Relaxed surfaces of NiCuSb2 (Pmma)

Miller indices refer to the conventional cell with roughly a = 5.1 Å, b = 4.0 Å, c = 7.0 Å. A slab's termination, or an adsorbate's site, needn't be the most stable one. Unless it was free, the lattice is the bulk crystal's, which may come from another functional.

A (102) slab with CO added as an adsorbate (1 C, 12 Cu, 12 Ni, 1 O and 24 Sb atoms), relaxed in RPBE with the first 30 atoms held:
50
Lattice="8.2441 0 0 0 12.6579 0 0 0 23.1711" pbc="T T F"
Cu 6.201 12.318 6.629
Sb 4.14 3.717 7.039
Sb 6.151 9.79 7.023
Sb 8.231 3.679 7.106
Sb 2.089 9.894 7.088
Sb 6.205 6.625 7.23
Sb 2.037 6.703 7.236
Ni 4.119 8.268 7.512
Ni 8.238 8.263 7.497
Cu 6.158 1.995 7.597
Cu 2.106 2.095 7.633
Sb 3.978 0.287 7.735
Sb 0.149 0.399 7.705
Ni 4.109 5.918 8.646
Ni 0.02 10.579 8.671
Cu 6.175 4.193 8.845
Cu 2.044 4.29 8.827
Ni 4.089 10.507 8.768
Sb 0.019 8.204 9.937
Sb 4.115 8.17 10.085
Sb 6.205 10.946 10.237
Ni 8.24 0.028 10.317
Sb 6.15 1.687 10.332
Cu 6.207 6.346 10.255
Sb 2.028 10.971 10.339
Sb 2.083 1.712 10.434
Cu 2.085 6.312 10.416
Ni 4.118 12.63 10.354
Sb 8.237 4.488 10.586
Sb 4.141 4.454 10.734
Cu 6.177 8.398 11.828
Ni 8.199 2.15 11.889
Cu 2.058 8.427 11.852
Ni 4.158 2.079 11.981
Ni 8.228 6.727 12.031
Sb 8.168 12.393 12.949
Cu 6.216 10.634 13.023
Cu 2.03 10.658 13.036
Sb 4.188 12.285 12.99
Ni 0.013 4.358 13.161
Ni 4.099 4.359 13.178
Sb 6.152 5.929 13.402
Sb 2.072 5.974 13.44
Sb 4.13 9.007 13.545
Sb 2.027 2.719 13.575
Sb 6.212 2.75 13.582
Sb 8.24 8.963 13.609
Cu 2.052 0.16 14.499
C 2.066 12.631 16.341
O 2.077 12.576 17.49

A (102) slab with CO added as an adsorbate (1 C, 12 Cu, 12 Ni, 1 O and 24 Sb atoms), relaxed in RPBE with the first 30 atoms held:
50
Lattice="8.2441 0 0 0 12.6579 0 0 0 23.1711" pbc="T T F"
Cu 6.201 12.318 6.629
Sb 4.14 3.717 7.039
Sb 6.151 9.79 7.023
Sb 8.231 3.679 7.106
Sb 2.089 9.894 7.088
Sb 6.205 6.625 7.23
Sb 2.037 6.703 7.236
Ni 4.119 8.268 7.512
Ni 8.238 8.263 7.497
Cu 6.158 1.995 7.597
Cu 2.106 2.095 7.633
Sb 3.978 0.287 7.735
Sb 0.149 0.399 7.705
Ni 4.109 5.918 8.646
Ni 0.02 10.579 8.671
Cu 6.175 4.193 8.845
Cu 2.044 4.29 8.827
Ni 4.089 10.507 8.768
Sb 0.019 8.204 9.937
Sb 4.115 8.17 10.085
Sb 6.205 10.946 10.237
Ni 8.24 0.028 10.317
Sb 6.15 1.687 10.332
Cu 6.207 6.346 10.255
Sb 2.028 10.971 10.339
Sb 2.083 1.712 10.434
Cu 2.085 6.312 10.416
Ni 4.118 12.63 10.354
Sb 8.237 4.488 10.586
Sb 4.141 4.454 10.734
Cu 6.185 8.396 11.797
Cu 2.051 8.458 11.81
Ni 4.15 2.062 11.934
Ni 8.211 2.238 11.948
Ni 8.239 6.684 12.037
Sb 8.101 12.374 12.911
Cu 6.211 10.565 13.028
Sb 4.269 12.299 12.972
Cu 2.053 10.629 13.062
Ni 4.135 4.321 13.18
Sb 6.061 6.004 13.281
Sb 2.193 6.06 13.316
Ni 8.228 4.397 13.515
Sb 6.151 2.618 13.588
Sb 2.088 2.746 13.596
Sb 0.009 8.939 13.608
Sb 4.123 8.903 13.563
Cu 2.057 0.242 14.127
C 8.19 4.548 15.288
O 8.176 4.645 16.444

A (102) slab (12 Cu, 12 Ni and 24 Sb atoms), relaxed in RPBE with the first 30 atoms held:
48
Lattice="8.2441 0 0 0 12.6579 0 0 0 23.1711" pbc="T T F"
Cu 6.201 12.318 6.629
Sb 4.14 3.717 7.039
Sb 6.151 9.79 7.023
Sb 8.231 3.679 7.106
Sb 2.089 9.894 7.088
Sb 6.205 6.625 7.23
Sb 2.037 6.703 7.236
Ni 4.119 8.268 7.512
Ni 8.238 8.263 7.497
Cu 6.158 1.995 7.597
Cu 2.106 2.095 7.633
Sb 3.978 0.287 7.735
Sb 0.149 0.399 7.705
Ni 4.109 5.918 8.646
Ni 0.02 10.579 8.671
Cu 6.175 4.193 8.845
Cu 2.044 4.29 8.827
Ni 4.089 10.507 8.768
Sb 0.019 8.204 9.937
Sb 4.115 8.17 10.085
Sb 6.205 10.946 10.237
Ni 8.24 0.028 10.317
Sb 6.15 1.687 10.332
Cu 6.207 6.346 10.255
Sb 2.028 10.971 10.339
Sb 2.083 1.712 10.434
Cu 2.085 6.312 10.416
Ni 4.118 12.63 10.354
Sb 8.237 4.488 10.586
Sb 4.141 4.454 10.734
Cu 6.171 8.362 11.839
Cu 2.056 8.455 11.828
Ni 8.214 2.156 11.905
Ni 4.139 2.08 12.003
Ni 8.232 6.735 12.024
Sb 8.095 12.373 12.921
Cu 6.233 10.556 13.032
Sb 4.284 12.255 12.954
Cu 2.041 10.654 13.068
Ni 4.11 4.391 13.176
Ni 8.242 4.389 13.161
Sb 2.08 6.035 13.442
Sb 6.154 5.954 13.42
Sb 6.212 2.758 13.583
Sb 0.021 8.938 13.628
Sb 4.118 8.974 13.556
Sb 2.03 2.87 13.653
Cu 2.084 0.341 13.99
